Relaxed structures: Mg3Ge2

In Mg3Ge2, one Ge atom in 16 was replaced by Si, Ga or In. All runs used one cell of 40 atoms, in which the atoms and the lattice relaxed.

Si substituting for Ge in Mg3Ge2 (P43212), 1 in 16, relaxed in PBEsol:
40
Lattice="-5.3071 5.3402 0.0007 -5.2945 -5.3276 0.0013 5.2982 -0.0071 13.8267" pbc="T T T"
Ge -7.006 -3.217 0.727
Ge -7.003 2.125 0.726
Mg -7.252 -0.512 1.594
Mg -1.953 -0.522 1.602
Mg -4.605 -2.131 1.85
Mg -4.608 3.201 1.857
Ge -4.355 -4.767 2.725
Ge -4.362 0.564 2.715
Mg -7.256 1.964 3.457
Mg -1.951 1.959 3.459
Ge -5.864 -0.962 4.19
Ge -0.562 -0.975 4.19
Mg -3.181 -0.698 5.052
Mg -3.192 4.634 5.059
Mg -4.768 -3.363 5.317
Mg -4.776 1.964 5.312
Ge -2.087 -3.647 6.189
Ge -2.091 1.688 6.194
Mg -6.01 -0.716 6.919
Mg -0.712 -0.716 6.922
Ge -3.59 -2.099 7.649
Ge -3.606 3.229 7.645
Mg -3.337 0.527 8.542
Mg 1.942 0.528 8.538
Mg -0.694 -3.191 8.778
Mg -0.69 2.149 8.799
Ge -6.254 -0.549 9.639
Ge -0.894 -0.538 9.666
Mg -3.34 -1.992 10.375
Mg 1.939 -1.956 10.371
Ge -4.742 0.975 11.103
Si 0.54 0.956 11.092
Mg 3.153 0.701 11.941
Mg -2.114 0.706 11.97
Mg -0.527 -1.964 12.235
Mg -0.531 3.352 12.193
Ge -3.217 -1.683 13.094
Ge 2.091 -1.687 13.094
Mg 0.704 -4.621 13.823
Mg 0.703 0.728 13.801

Ga substituting for Ge in Mg3Ge2 (P43212), 1 in 16, relaxed in PBEsol:
40
Lattice="-5.3001 5.3536 0.0043 -5.2806 -5.3341 -0.0176 5.3077 0.0191 13.8758" pbc="T T T"
Mg -4.549 -4.592 -0.013
Ge -6.978 -3.191 0.714
Ge -7.015 2.139 0.738
Mg -7.237 -0.501 1.595
Mg -1.941 -0.503 1.603
Mg -4.575 -2.118 1.849
Mg -4.607 3.217 1.86
Ge -4.355 -4.769 2.721
Ge -4.345 0.576 2.728
Mg -7.232 1.965 3.469
Mg -1.942 1.969 3.464
Ge -5.854 -0.958 4.187
Ge -0.552 -0.986 4.208
Mg -3.182 -0.713 5.066
Mg -3.182 4.662 5.081
Mg -4.769 -3.366 5.314
Mg -4.751 1.97 5.326
Ge -2.081 -3.614 6.211
Ge -2.089 1.649 6.192
Mg -6.026 -0.706 6.928
Mg -0.702 -0.745 6.932
Ge -3.651 -2.107 7.646
Ge -3.518 3.234 7.669
Mg -3.354 0.512 8.54
Mg 1.966 0.542 8.561
Mg -0.658 -3.175 8.789
Mg -0.72 2.147 8.823
Ge -0.944 -0.56 9.641
Ge -6.147 -0.51 9.67
Mg -3.336 -1.976 10.385
Mg 1.979 -1.905 10.409
Ga 0.58 0.918 11.124
Ge -4.704 1.074 11.148
Mg -2.096 0.737 11.993
Mg 3.215 0.754 12.005
Mg -0.501 -1.883 12.26
Mg -0.519 3.377 12.253
Ge -3.198 -1.646 13.13
Ge 2.117 -1.607 13.138
Mg 0.719 0.783 13.867

In substituting for Ge in Mg3Ge2 (P43212), 1 in 16, relaxed in PBEsol:
40
Lattice="-5.4102 5.2618 0.0088 -5.4155 -5.266 -0.0219 5.4301 0.0419 13.9423" pbc="T T T"
Mg -10.083 0.702 0.012
Mg -4.662 0.709 0.068
Ge -7.081 -3.175 0.727
Ge -7.09 2.069 0.783
Mg -7.412 -0.532 1.616
Mg -1.979 -0.524 1.624
Mg -4.678 -2.08 1.867
Mg -4.697 3.182 1.895
Ge -4.386 -4.684 2.736
Ge -4.352 0.576 2.779
Mg -7.373 1.939 3.494
Mg -1.955 1.947 3.48
Ge -5.963 -0.906 4.188
Ge -0.544 -0.871 4.232
Mg -3.234 -0.689 5.107
Mg -3.208 4.591 5.1
Mg -4.908 -3.321 5.33
Mg -4.876 1.965 5.342
Ge -2.137 -3.498 6.209
Ge -2.18 1.741 6.203
Mg -6.144 -0.66 6.925
Mg -0.727 -0.708 6.953
Ge -3.787 -2.084 7.655
Ge -3.686 3.216 7.72
Mg -3.509 0.538 8.509
Mg 2.086 0.546 8.534
Mg -0.763 2.08 8.736
Mg -0.697 -3.118 8.853
Ge -1.23 -0.569 9.625
Ge -6.282 -0.551 9.698
Mg -3.517 -1.888 10.431
Mg -3.316 3.348 10.466
In 0.586 0.805 11.144
Ge -4.832 1.016 11.214
Mg -2.21 0.722 12.118
Mg 3.34 0.74 12.115
Mg -0.513 -1.868 12.308
Mg -0.507 3.341 12.401
Ge -3.257 -1.686 13.214
Ge 2.181 -1.656 13.213
